Relaxed structures from a DFT study of a neutral In atom on Al's site in H-covered AlN(0001)-2×2 with N adatoms

They can include metastable forms, forms that only their symmetry keeps from distorting, and reference structures, such as a clean host or a free molecule. Many lattices were held, and may come from another functional. Learned potentials proposed many of the starting structures, and made any amorphous part.

A slab (59 Al, 3 B, 9 F, 15 H, 1 In and 63 N atoms), relaxed in r2SCAN+rVV10 with the first 45 atoms held:
150
Lattice="10.7519 0 0 -5.3759 9.3114 0 0 0 27.5" pbc="T T F"
F 0.502 0.077 6
F 2.504 1.078 6
F 7.746 1.948 6
F 5.878 3.181 6
F 7.88 4.182 6
F 2.37 5.052 6
F 0.502 6.285 6
F 2.504 7.286 6
F -3.006 8.156 6
B 1.792 0 6.457
B 7.168 3.104 6.457
B 1.792 6.208 6.457
H 7.168 0 6.987
H -0.896 1.552 6.987
H 4.48 1.552 6.987
H 1.792 3.104 6.987
H -0.896 4.656 6.987
H 4.48 4.656 6.987
H -3.584 6.208 6.987
H -0.896 7.76 6.987
H 4.48 7.76 6.987
N 1.792 0 7.997
N 7.168 0 7.997
N -0.896 1.552 7.997
N 4.48 1.552 7.997
N 1.792 3.104 7.997
N 7.168 3.104 7.997
N -0.896 4.656 7.997
N 4.48 4.656 7.997
N -3.584 6.208 7.997
N 1.792 6.208 7.997
N -0.896 7.76 7.997
N 4.48 7.76 7.997
Al 3.584 0 8.585
Al 8.96 0 8.585
Al 0.896 1.552 8.585
Al 6.272 1.552 8.585
Al -1.792 3.104 8.585
Al 3.584 3.104 8.585
Al 0.896 4.656 8.585
Al 6.272 4.656 8.585
Al -1.792 6.208 8.585
Al 3.584 6.208 8.585
Al -4.48 7.76 8.585
Al 0.896 7.76 8.585
N 3.591 0 10.469
N 8.96 0.001 10.462
N 6.269 1.545 10.468
N 0.892 1.558 10.477
N -1.784 3.103 10.469
N 3.583 3.104 10.462
N 0.893 4.648 10.469
N 6.268 4.662 10.477
N -1.792 6.208 10.462
N 3.592 6.208 10.468
N 0.892 7.766 10.477
N 6.269 7.753 10.468
Al 7.169 0.004 11.095
Al 4.481 1.55 11.089
Al 9.853 1.554 11.097
Al 1.792 3.107 11.097
Al 7.171 3.1 11.077
Al -0.895 4.654 11.089
Al 4.476 4.657 11.094
Al -3.583 6.212 11.095
Al 1.795 6.203 11.077
Al -0.9 7.761 11.095
Al 4.481 7.758 11.089
Al -3.582 9.308 11.079
N 7.174 0.009 12.975
N 4.479 1.553 12.962
N 9.848 1.551 12.979
N 1.798 3.111 12.979
N 7.173 3.096 12.966
N -0.896 4.657 12.962
N 4.47 4.655 12.975
N -3.577 6.216 12.975
N 1.797 6.2 12.966
N -0.906 7.759 12.975
N 4.48 7.762 12.962
N -3.58 9.305 12.97
Al 3.589 0.012 13.597
Al 0.897 1.551 13.562
Al 6.259 1.554 13.594
Al -1.787 3.116 13.597
Al 3.592 3.092 13.601
Al 0.883 4.658 13.597
Al 6.273 4.655 13.55
Al -1.785 6.196 13.599
Al 3.59 6.22 13.594
Al 0.897 7.759 13.55
Al 6.259 7.761 13.597
Al 3.591 9.3 13.601
N 0.897 1.552 15.423
N 6.273 4.656 15.405
N 0.897 7.76 15.405
N 3.599 0.022 15.486
N 6.245 1.553 15.484
N -1.781 3.128 15.487
N 3.599 3.083 15.489
N 0.871 4.659 15.486
N -1.778 6.184 15.487
N 3.598 6.232 15.484
N 6.247 7.758 15.486
N 3.595 9.288 15.489
Al 1.785 0.013 16.05
Al -0.88 1.553 16.049
Al 1.785 3.092 16.05
Al 7.157 3.117 16.038
Al 4.497 4.66 16.038
Al 1.787 6.224 16.039
Al 7.163 6.192 16.038
Al -0.879 7.757 16.038
Al 1.781 9.3 16.038
Al 4.477 1.553 16.206
Al -0.893 4.653 16.206
Al 4.482 7.762 16.206
N 9.786 1.554 17.876
N 7.121 3.135 17.881
N 1.827 3.166 17.877
N 4.53 4.683 17.881
N 7.165 6.153 17.881
N 1.789 6.265 17.882
N -0.845 7.736 17.881
N -3.548 9.252 17.877
N 1.745 9.282 17.881
N 4.474 1.553 18.34
N -0.892 4.651 18.34
N 4.484 7.766 18.34
Al 6.272 4.657 18.52
Al 0.896 7.761 18.52
Al 8.822 0.155 18.642
Al 6.438 1.553 18.642
Al 8.822 2.952 18.642
Al 3.521 3.302 18.643
Al 1.098 4.701 18.643
Al 3.502 6.066 18.642
Al -1.874 6.353 18.642
Al -4.278 7.717 18.642
Al -1.855 9.116 18.642
In 0.897 1.553 18.891
N 8.031 1.553 19.847
N 2.706 4.687 19.847
N -2.67 7.731 19.847
H 6.272 4.658 20.153
H 0.893 7.759 20.153
H 0.897 1.552 20.622
H 7.995 1.552 20.86
H 2.725 4.719 20.861
H -2.652 7.699 20.86

A slab (59 Al, 3 B, 9 F, 15 H, 1 In and 63 N atoms), relaxed in r2SCAN+rVV10 with the first 45 atoms held:
150
Lattice="10.7519 0 0 -5.3759 9.3114 0 0 0 27.5" pbc="T T F"
F 0.502 0.077 6
F 2.504 1.078 6
F 7.746 1.948 6
F 5.878 3.181 6
F 7.88 4.182 6
F 2.37 5.052 6
F 0.502 6.285 6
F 2.504 7.286 6
F -3.006 8.156 6
B 1.792 0 6.457
B 7.168 3.104 6.457
B 1.792 6.208 6.457
H 7.168 0 6.987
H -0.896 1.552 6.987
H 4.48 1.552 6.987
H 1.792 3.104 6.987
H -0.896 4.656 6.987
H 4.48 4.656 6.987
H -3.584 6.208 6.987
H -0.896 7.76 6.987
H 4.48 7.76 6.987
N 1.792 0 7.997
N 7.168 0 7.997
N -0.896 1.552 7.997
N 4.48 1.552 7.997
N 1.792 3.104 7.997
N 7.168 3.104 7.997
N -0.896 4.656 7.997
N 4.48 4.656 7.997
N -3.584 6.208 7.997
N 1.792 6.208 7.997
N -0.896 7.76 7.997
N 4.48 7.76 7.997
Al 3.584 0 8.585
Al 8.96 0 8.585
Al 0.896 1.552 8.585
Al 6.272 1.552 8.585
Al -1.792 3.104 8.585
Al 3.584 3.104 8.585
Al 0.896 4.656 8.585
Al 6.272 4.656 8.585
Al -1.792 6.208 8.585
Al 3.584 6.208 8.585
Al -4.48 7.76 8.585
Al 0.896 7.76 8.585
N 3.592 0.001 10.469
N 8.961 0 10.462
N 6.268 1.545 10.469
N 0.893 1.559 10.477
N -1.785 3.103 10.468
N 3.584 3.103 10.462
N 0.894 4.647 10.469
N 6.267 4.661 10.478
N -1.793 6.206 10.461
N 3.593 6.206 10.469
N 0.893 7.765 10.476
N 6.27 7.752 10.467
Al 7.169 0.004 11.092
Al -0.898 1.554 11.095
Al 4.48 1.552 11.093
Al 1.795 3.107 11.098
Al 7.171 3.1 11.078
Al -0.894 4.652 11.087
Al 4.476 4.654 11.098
Al -3.585 6.21 11.095
Al 1.795 6.202 11.075
Al -0.901 7.761 11.092
Al 4.483 7.757 11.087
Al -3.582 9.307 11.078
N 7.177 0.008 12.971
N 4.479 1.555 12.97
N 9.85 1.552 12.976
N 1.804 3.111 12.981
N 7.173 3.096 12.967
N 4.468 4.649 12.981
N -0.896 4.654 12.959
N -3.581 6.213 12.975
N 1.798 6.198 12.963
N -0.907 7.756 12.971
N 4.482 7.758 12.959
N -3.58 9.303 12.967
Al 0.897 7.758 13.541
Al 3.589 0.008 13.593
Al 0.901 1.552 13.558
Al 6.262 1.552 13.593
Al -1.786 3.115 13.596
Al 3.592 3.091 13.623
Al 0.884 4.655 13.593
Al 6.27 4.652 13.558
Al -1.786 6.191 13.592
Al 3.591 6.218 13.593
Al 6.26 7.76 13.596
Al 3.595 9.299 13.592
N 0.903 1.554 15.415
N 6.267 4.651 15.415
N 0.895 7.761 15.393
N 3.598 0.012 15.481
N 6.254 1.546 15.481
N -1.781 3.124 15.487
N 3.6 3.077 15.531
N 0.868 4.658 15.479
N -1.783 6.177 15.476
N 3.596 6.233 15.479
N 6.249 7.761 15.487
N 3.606 9.288 15.476
Al 1.789 0.014 16.044
Al -0.878 1.551 16.037
Al 7.157 3.114 16.044
Al 1.783 6.223 16.021
Al 7.16 6.192 16.037
Al -0.881 7.745 16.024
Al 1.797 9.291 16.024
Al 1.775 3.099 16.072
Al 4.493 4.668 16.072
Al 4.495 1.526 16.203
Al -0.898 4.654 16.202
Al 4.482 7.761 16.202
N 1.789 0.039 17.89
N -0.875 1.546 17.877
N 1.644 3.103 17.908
N 7.136 3.127 17.89
N 4.556 4.784 17.908
N 7.163 6.187 17.877
N 1.767 6.252 17.855
N -0.857 7.717 17.862
N 1.81 9.257 17.862
N 4.588 1.365 18.317
N -0.924 4.66 18.334
N 4.491 7.787 18.334
Al 0.867 1.542 18.523
Al 6.295 4.676 18.523
Al 0.893 7.765 18.491
Al 8.883 0.152 18.637
Al 6.509 1.508 18.636
Al 8.864 2.94 18.638
Al 1.035 4.705 18.644
Al 3.472 6.112 18.644
Al -1.885 6.351 18.637
Al -4.29 7.761 18.638
Al -1.872 9.084 18.636
In 3.546 3.17 18.915
N 8.08 1.534 19.829
N -2.68 7.736 19.83
N 2.565 4.869 19.929
H 0.88 7.787 20.123
H 0.902 1.51 20.159
H 6.306 4.63 20.159
H 8.067 1.533 20.843
H -2.673 7.748 20.843
H 2.53 4.931 20.942

A slab (59 Al, 3 B, 9 F, 15 H, 1 In and 63 N atoms), relaxed in r2SCAN+rVV10 with the first 45 atoms held:
150
Lattice="10.7519 0 0 -5.3759 9.3114 0 0 0 27.5" pbc="T T F"
F 0.502 0.077 6
F 2.504 1.078 6
F 7.746 1.948 6
F 5.878 3.181 6
F 7.88 4.182 6
F 2.37 5.052 6
F 0.502 6.285 6
F 2.504 7.286 6
F -3.006 8.156 6
B 1.792 0 6.457
B 7.168 3.104 6.457
B 1.792 6.208 6.457
H 7.168 0 6.987
H -0.896 1.552 6.987
H 4.48 1.552 6.987
H 1.792 3.104 6.987
H -0.896 4.656 6.987
H 4.48 4.656 6.987
H -3.584 6.208 6.987
H -0.896 7.76 6.987
H 4.48 7.76 6.987
N 1.792 0 7.997
N 7.168 0 7.997
N -0.896 1.552 7.997
N 4.48 1.552 7.997
N 1.792 3.104 7.997
N 7.168 3.104 7.997
N -0.896 4.656 7.997
N 4.48 4.656 7.997
N -3.584 6.208 7.997
N 1.792 6.208 7.997
N -0.896 7.76 7.997
N 4.48 7.76 7.997
Al 3.584 0 8.585
Al 8.96 0 8.585
Al 0.896 1.552 8.585
Al 6.272 1.552 8.585
Al -1.792 3.104 8.585
Al 3.584 3.104 8.585
Al 0.896 4.656 8.585
Al 6.272 4.656 8.585
Al -1.792 6.208 8.585
Al 3.584 6.208 8.585
Al -4.48 7.76 8.585
Al 0.896 7.76 8.585
N 3.591 -0.001 10.471
N 8.962 0 10.462
N 6.269 1.545 10.471
N 0.89 1.558 10.474
N -1.782 3.103 10.468
N 3.584 3.104 10.465
N 0.892 4.651 10.468
N 6.269 4.664 10.474
N -1.794 6.206 10.462
N 3.59 6.209 10.468
N 0.893 7.764 10.474
N 6.268 7.75 10.468
Al 7.171 -0.001 11.091
Al 4.481 1.55 11.094
Al 9.852 1.553 11.099
Al 1.787 3.108 11.091
Al 7.173 3.104 11.073
Al -0.895 4.654 11.091
Al 4.478 4.662 11.091
Al -3.583 6.211 11.099
Al 1.794 6.203 11.081
Al -0.898 7.756 11.091
Al 4.481 7.758 11.091
Al -3.587 9.307 11.073
N 4.48 1.552 12.976
N 9.846 1.55 12.984
N 1.787 3.112 12.967
N 7.18 3.105 12.957
N -0.896 4.656 12.965
N 4.475 4.665 12.967
N -3.578 6.215 12.984
N 1.797 6.199 12.975
N -0.901 7.747 12.966
N 4.48 7.76 12.965
N -3.591 9.302 12.957
N 1.805 9.309 12.966
Al 0.9 1.55 13.559
Al 6.28 1.553 13.572
Al -1.785 3.117 13.6
Al 3.581 3.108 13.578
Al 0.881 4.657 13.6
Al 6.271 4.651 13.559
Al -1.784 6.193 13.605
Al 3.59 6.221 13.6
Al 0.896 7.76 13.559
Al 6.257 7.76 13.6
Al -1.797 9.305 13.572
Al 3.593 9.297 13.605
N 0.908 1.55 15.424
N 6.398 1.551 15.433
N 3.522 3.211 15.437
N 6.267 4.645 15.423
N 0.891 7.768 15.424
N -1.855 9.202 15.433
N -1.757 3.131 15.497
N 0.856 4.671 15.497
N -1.784 6.163 15.499
N 3.591 6.25 15.497
N 6.232 7.743 15.497
N 3.619 9.282 15.499
Al -0.872 1.551 16.045
Al 1.781 6.227 16.046
Al 7.157 6.186 16.045
Al 1.766 3.115 16.054
Al 7.192 3.119 16.054
Al 4.484 4.683 16.054
Al -0.893 7.73 16.054
Al -3.609 9.298 16.054
Al 1.816 9.294 16.054
Al -0.895 4.654 16.215
Al 4.481 7.758 16.214
In 4.481 1.55 16.379
N 1.798 0.028 17.91
N -0.847 1.551 17.891
N 1.798 3.074 17.91
N 7.141 3.112 17.91
N 4.503 4.636 17.91
N 1.768 6.249 17.891
N 7.144 6.165 17.891
N -0.873 7.778 17.909
N 1.764 9.301 17.91
N -0.895 4.655 18.34
N 4.481 7.759 18.339
Al 0.909 1.551 18.53
Al 6.267 4.644 18.53
Al 0.89 7.769 18.53
Al 8.877 0.163 18.648
Al 8.877 2.938 18.649
Al 1.081 4.664 18.649
Al 3.484 6.052 18.648
Al -1.891 6.361 18.648
Al -4.295 7.749 18.648
N 4.481 1.551 18.674
Al 6.483 1.551 18.77
Al 3.479 3.285 18.769
Al -1.897 9.128 18.77
N 8.109 1.551 19.867
N 2.667 4.693 19.867
N -2.709 7.72 19.867
H 0.906 1.551 20.162
H 6.269 4.647 20.162
H 0.891 7.767 20.162
H 8.157 1.551 20.88
H 2.643 4.734 20.88
H -2.733 7.678 20.88

A slab (59 Al, 3 B, 9 F, 15 H, 1 In and 63 N atoms), relaxed in r2SCAN+rVV10 with the first 45 atoms held:
150
Lattice="10.7519 0 0 -5.3759 9.3114 0 0 0 27.5" pbc="T T F"
F 0.502 0.077 6
F 2.504 1.078 6
F 7.746 1.948 6
F 5.878 3.181 6
F 7.88 4.182 6
F 2.37 5.052 6
F 0.502 6.285 6
F 2.504 7.286 6
F -3.006 8.156 6
B 1.792 0 6.457
B 7.168 3.104 6.457
B 1.792 6.208 6.457
H 7.168 0 6.987
H -0.896 1.552 6.987
H 4.48 1.552 6.987
H 1.792 3.104 6.987
H -0.896 4.656 6.987
H 4.48 4.656 6.987
H -3.584 6.208 6.987
H -0.896 7.76 6.987
H 4.48 7.76 6.987
N 1.792 0 7.997
N 7.168 0 7.997
N -0.896 1.552 7.997
N 4.48 1.552 7.997
N 1.792 3.104 7.997
N 7.168 3.104 7.997
N -0.896 4.656 7.997
N 4.48 4.656 7.997
N -3.584 6.208 7.997
N 1.792 6.208 7.997
N -0.896 7.76 7.997
N 4.48 7.76 7.997
Al 3.584 0 8.585
Al 8.96 0 8.585
Al 0.896 1.552 8.585
Al 6.272 1.552 8.585
Al -1.792 3.104 8.585
Al 3.584 3.104 8.585
Al 0.896 4.656 8.585
Al 6.272 4.656 8.585
Al -1.792 6.208 8.585
Al 3.584 6.208 8.585
Al -4.48 7.76 8.585
Al 0.896 7.76 8.585
N 6.271 1.546 10.467
N 0.893 1.559 10.482
N -1.786 3.105 10.466
N 3.583 3.104 10.467
N 0.893 4.648 10.474
N 6.269 4.661 10.476
N -1.792 6.209 10.461
N 3.592 6.208 10.467
N 0.891 7.766 10.476
N 6.267 7.751 10.467
N -1.782 9.31 10.466
N 3.583 9.31 10.46
Al 7.168 0.004 11.095
Al 4.484 1.547 11.086
Al 9.846 1.554 11.09
Al 1.793 3.108 11.107
Al 7.17 3.1 11.08
Al -0.899 4.655 11.086
Al 4.478 4.66 11.094
Al -3.584 6.211 11.095
Al 1.796 6.207 11.076
Al -0.899 7.76 11.098
Al 4.481 7.758 11.091
Al -3.578 9.302 11.072
N 7.174 0.007 12.973
N 4.488 1.545 12.957
N 9.832 1.551 12.965
N 1.798 3.111 13.005
N 7.172 3.097 12.971
N -0.907 4.66 12.957
N 4.476 4.662 12.973
N -3.578 6.215 12.973
N 1.801 6.208 12.963
N -0.905 7.758 12.981
N 4.48 7.761 12.967
N -3.572 9.291 12.956
Al 0.883 1.526 13.532
Al 3.59 0.014 13.598
Al 6.266 1.55 13.6
Al -1.785 3.117 13.598
Al 3.617 3.091 13.592
Al 0.869 4.68 13.587
Al 6.277 4.657 13.558
Al -1.791 6.2 13.605
Al 3.589 6.219 13.602
Al 0.897 7.763 13.558
Al 6.26 7.756 13.598
Al 3.587 9.297 13.602
N 0.806 1.394 15.363
N 6.298 4.662 15.417
N 0.89 7.785 15.417
N 3.596 0.034 15.496
N 6.28 1.544 15.492
N -1.769 3.131 15.496
N 3.771 3.075 15.463
N 0.778 4.804 15.459
N -1.802 6.21 15.495
N 3.592 6.222 15.499
N 6.239 7.732 15.491
N 3.577 9.268 15.493
Al 9.836 1.525 16.048
Al 7.169 3.118 16.047
Al -0.884 7.768 16.047
Al -3.596 9.28 16.049
In 1.778 3.081 16.14
Al 4.534 4.67 16.059
Al 7.158 6.197 16.057
Al 1.777 6.261 16.059
Al 1.787 9.298 16.057
Al 4.53 1.539 16.226
Al -0.931 4.692 16.226
Al 4.479 7.757 16.213
N 1.784 0.032 17.89
N -0.863 1.561 17.889
N 7.155 3.139 17.891
N 4.51 4.659 17.907
N 1.78 6.234 17.907
N 7.148 6.179 17.905
N -0.859 7.766 17.891
N 1.777 9.28 17.905
N 1.754 3.037 18.229
N 4.489 7.774 18.334
N 4.498 1.561 18.375
N -0.897 4.676 18.374
Al 6.275 4.655 18.532
Al 0.894 7.761 18.532
Al 0.849 1.47 18.63
Al 8.871 0.169 18.661
Al 6.47 1.557 18.666
Al 8.87 2.954 18.655
Al 3.509 6.077 18.661
Al -1.886 6.382 18.665
Al -4.288 7.766 18.662
Al -1.877 9.158 18.656
Al 3.529 3.294 18.774
Al 1.089 4.702 18.774
N 8.07 1.562 19.844
N -2.681 7.769 19.844
N 2.755 4.772 19.923
H 0.689 1.193 20.228
H 6.264 4.626 20.163
H 0.875 7.737 20.163
H 8.077 1.559 20.858
H 2.793 4.835 20.935
H -2.687 7.773 20.858

A slab (59 Al, 3 B, 9 F, 15 H, 1 In and 63 N atoms), relaxed in r2SCAN+rVV10 with the first 45 atoms held:
150
Lattice="10.7519 0 0 -5.3759 9.3114 0 0 0 27.5" pbc="T T F"
F 0.502 0.077 6
F 2.504 1.078 6
F 7.746 1.948 6
F 5.878 3.181 6
F 7.88 4.182 6
F 2.37 5.052 6
F 0.502 6.285 6
F 2.504 7.286 6
F -3.006 8.156 6
B 1.792 0 6.457
B 7.168 3.104 6.457
B 1.792 6.208 6.457
H 7.168 0 6.987
H -0.896 1.552 6.987
H 4.48 1.552 6.987
H 1.792 3.104 6.987
H -0.896 4.656 6.987
H 4.48 4.656 6.987
H -3.584 6.208 6.987
H -0.896 7.76 6.987
H 4.48 7.76 6.987
N 1.792 0 7.997
N 7.168 0 7.997
N -0.896 1.552 7.997
N 4.48 1.552 7.997
N 1.792 3.104 7.997
N 7.168 3.104 7.997
N -0.896 4.656 7.997
N 4.48 4.656 7.997
N -3.584 6.208 7.997
N 1.792 6.208 7.997
N -0.896 7.76 7.997
N 4.48 7.76 7.997
Al 3.584 0 8.585
Al 8.96 0 8.585
Al 0.896 1.552 8.585
Al 6.272 1.552 8.585
Al -1.792 3.104 8.585
Al 3.584 3.104 8.585
Al 0.896 4.656 8.585
Al 6.272 4.656 8.585
Al -1.792 6.208 8.585
Al 3.584 6.208 8.585
Al -4.48 7.76 8.585
Al 0.896 7.76 8.585
N 8.96 0 10.463
N 0.884 1.549 10.47
N 6.282 1.543 10.461
N -1.784 3.104 10.474
N 3.584 3.104 10.483
N 0.885 4.659 10.462
N 6.28 4.664 10.47
N -1.793 6.207 10.463
N 3.587 6.22 10.462
N 0.892 7.766 10.483
N 6.268 7.752 10.474
N -1.789 9.299 10.461
Al 7.174 0 11.101
Al 4.496 1.524 11.066
Al 9.847 1.552 11.102
Al 1.762 3.108 11.076
Al 7.17 3.1 11.082
Al -0.9 4.656 11.095
Al 4.491 4.684 11.076
Al -3.579 6.215 11.102
Al 1.795 6.202 11.084
Al -0.899 7.754 11.101
Al 4.482 7.764 11.095
Al -3.582 9.308 11.082
N 4.573 1.391 12.913
N 1.617 3.114 12.928
N 4.558 4.812 12.928
N 1.801 0.003 12.981
N 9.818 1.546 12.988
N 7.161 3.097 12.981
N -0.925 4.663 12.973
N -3.559 6.238 12.988
N 1.802 6.19 12.984
N -0.896 7.728 12.986
N 4.488 7.789 12.973
N 1.819 9.296 12.986
Al 0.856 1.541 13.57
Al 6.293 1.522 13.608
Al -1.796 3.117 13.608
Al 0.842 4.669 13.615
Al 6.302 4.685 13.57
Al -1.786 6.195 13.617
Al 3.6 6.261 13.615
Al 0.902 7.75 13.566
Al 6.262 7.77 13.608
Al -1.777 9.278 13.608
Al 3.592 9.3 13.617
In 3.594 3.087 13.655
N 0.897 1.562 15.434
N 6.263 4.66 15.434
N 0.898 7.756 15.428
N 3.601 0.026 15.506
N 6.241 1.55 15.506
N -1.786 3.131 15.505
N 0.868 4.651 15.517
N -1.78 6.186 15.51
N 3.602 6.23 15.517
N 6.246 7.768 15.504
N 3.597 9.291 15.51
N 3.595 3.085 15.759
Al 1.788 0.02 16.063
Al -0.887 1.557 16.062
Al 1.754 3.091 16.141
Al 7.153 3.117 16.063
Al 4.51 4.683 16.141
Al 1.786 6.218 16.068
Al 7.159 6.203 16.062
Al -0.88 7.759 16.062
Al 1.785 9.298 16.062
Al -0.903 4.658 16.24
Al 4.482 7.767 16.239
Al 4.495 1.525 16.302
N 1.777 0.041 17.907
N -0.869 1.561 17.904
N 7.141 3.138 17.907
N 1.773 6.242 17.913
N 7.147 6.189 17.904
N -0.863 7.767 17.907
N 1.769 9.287 17.907
N 1.738 3.076 17.981
N 4.532 4.689 17.981
N 4.483 1.547 18.395
N -0.909 4.667 18.364
N 4.477 7.776 18.364
Al 0.893 7.766 18.539
Al 0.875 1.537 18.57
Al 6.296 4.667 18.569
Al 8.862 0.172 18.667
Al 6.46 1.556 18.684
Al 8.859 2.949 18.668
Al 3.482 3.281 18.685
Al 1.068 4.675 18.702
Al 3.482 6.069 18.702
Al -1.891 6.379 18.667
Al -4.295 7.77 18.667
Al -1.889 9.151 18.684
N 8.063 1.558 19.857
N 2.671 4.686 19.884
N -2.692 7.764 19.856
H 0.839 1.462 20.197
H 6.379 4.662 20.197
H 0.893 7.764 20.17
H 8.07 1.558 20.871
H 2.675 4.68 20.899
H -2.696 7.757 20.87

A slab (59 Al, 3 B, 9 F, 15 H, 1 In and 63 N atoms), relaxed in r2SCAN+rVV10 with the first 45 atoms held:
150
Lattice="10.7519 0 0 -5.3759 9.3114 0 0 0 27.5" pbc="T T F"
F 0.502 0.077 6
F 2.504 1.078 6
F 7.746 1.948 6
F 5.878 3.181 6
F 7.88 4.182 6
F 2.37 5.052 6
F 0.502 6.285 6
F 2.504 7.286 6
F -3.006 8.156 6
B 1.792 0 6.457
B 7.168 3.104 6.457
B 1.792 6.208 6.457
H 7.168 0 6.987
H -0.896 1.552 6.987
H 4.48 1.552 6.987
H 1.792 3.104 6.987
H -0.896 4.656 6.987
H 4.48 4.656 6.987
H -3.584 6.208 6.987
H -0.896 7.76 6.987
H 4.48 7.76 6.987
N 1.792 0 7.997
N 7.168 0 7.997
N -0.896 1.552 7.997
N 4.48 1.552 7.997
N 1.792 3.104 7.997
N 7.168 3.104 7.997
N -0.896 4.656 7.997
N 4.48 4.656 7.997
N -3.584 6.208 7.997
N 1.792 6.208 7.997
N -0.896 7.76 7.997
N 4.48 7.76 7.997
Al 3.584 0 8.585
Al 8.96 0 8.585
Al 0.896 1.552 8.585
Al 6.272 1.552 8.585
Al -1.792 3.104 8.585
Al 3.584 3.104 8.585
Al 0.896 4.656 8.585
Al 6.272 4.656 8.585
Al -1.792 6.208 8.585
Al 3.584 6.208 8.585
Al -4.48 7.76 8.585
Al 0.896 7.76 8.585
N 6.27 1.545 10.474
N 0.892 1.558 10.502
N -1.792 3.115 10.462
N 3.597 3.106 10.455
N 0.888 4.662 10.462
N 6.268 4.662 10.477
N -1.792 6.209 10.467
N 3.591 6.207 10.474
N 6.264 7.74 10.461
N 0.892 7.766 10.477
N -1.77 9.309 10.461
N 3.576 9.301 10.455
Al 7.162 0.001 11.102
Al 4.481 1.55 11.094
Al 9.817 1.554 11.075
Al 1.81 3.138 11.075
Al 7.164 3.102 11.084
Al -0.895 4.654 11.094
Al 4.482 4.662 11.102
Al -3.582 6.205 11.102
Al 1.796 6.21 11.084
Al -0.894 7.756 11.102
Al 4.481 7.758 11.094
Al -3.563 9.277 11.053
N 9.65 1.551 12.928
N 1.897 3.282 12.928
N -3.48 9.132 12.914
N 7.142 0.001 12.987
N 4.468 1.553 12.976
N 7.141 3.103 12.978
N -0.89 4.646 12.977
N 4.492 4.679 12.987
N -3.568 6.184 12.987
N 1.807 6.231 12.978
N -0.883 7.734 12.987
N 4.486 7.771 12.977
In 0.898 1.549 13.56
Al 6.25 1.553 13.609
Al 3.626 3.123 13.617
Al 8.921 3.13 13.612
Al 0.893 4.702 13.612
Al 6.273 4.654 13.574
Al -1.78 6.188 13.614
Al 3.594 6.228 13.609
Al 6.27 7.716 13.611
Al 0.897 7.758 13.574
Al -1.752 9.292 13.611
Al 3.547 9.286 13.616
N 6.272 4.655 15.434
N 0.896 7.759 15.434
N 3.595 0.019 15.51
N 6.241 1.553 15.506
N -1.782 3.123 15.511
N 3.596 3.085 15.513
N 0.874 4.657 15.511
N -1.776 6.181 15.509
N 3.599 6.235 15.506
N 6.251 7.76 15.51
N 3.595 9.292 15.513
N 0.896 1.552 15.632
Al 9.845 1.552 16.118
Al 1.797 3.114 16.119
Al 7.156 3.116 16.068
Al 4.497 4.661 16.067
Al 1.788 6.224 16.068
Al 7.164 6.192 16.067
Al -0.88 7.756 16.067
Al -3.578 9.302 16.119
Al 1.78 9.3 16.067
Al 4.476 1.552 16.238
Al -0.894 4.652 16.239
Al 4.482 7.763 16.238
N 7.148 3.134 17.911
N 4.516 4.66 17.911
N 1.776 6.241 17.911
N 7.153 6.176 17.911
N -0.861 7.758 17.911
N 1.771 9.283 17.911
N 1.781 0.018 17.955
N -0.876 1.553 17.954
N 1.781 3.086 17.955
N 4.478 1.552 18.372
N -0.895 4.655 18.371
N 4.481 7.761 18.371
Al 6.272 4.656 18.541
Al 0.896 7.761 18.541
Al 0.895 1.552 18.555
Al 8.854 0.161 18.695
Al 6.45 1.553 18.674
Al 8.854 2.944 18.696
Al 3.498 3.276 18.695
Al 1.088 4.668 18.696
Al 3.494 6.053 18.674
Al -1.881 6.363 18.673
Al -4.288 7.748 18.696
Al -1.878 9.14 18.697
N 8.033 1.552 19.876
N 2.703 4.682 19.876
N -2.673 7.734 19.876
H 0.896 1.552 20.188
H 6.273 4.657 20.172
H 0.895 7.761 20.172
H 8.016 1.551 20.89
H 2.712 4.697 20.89
H -2.664 7.717 20.89
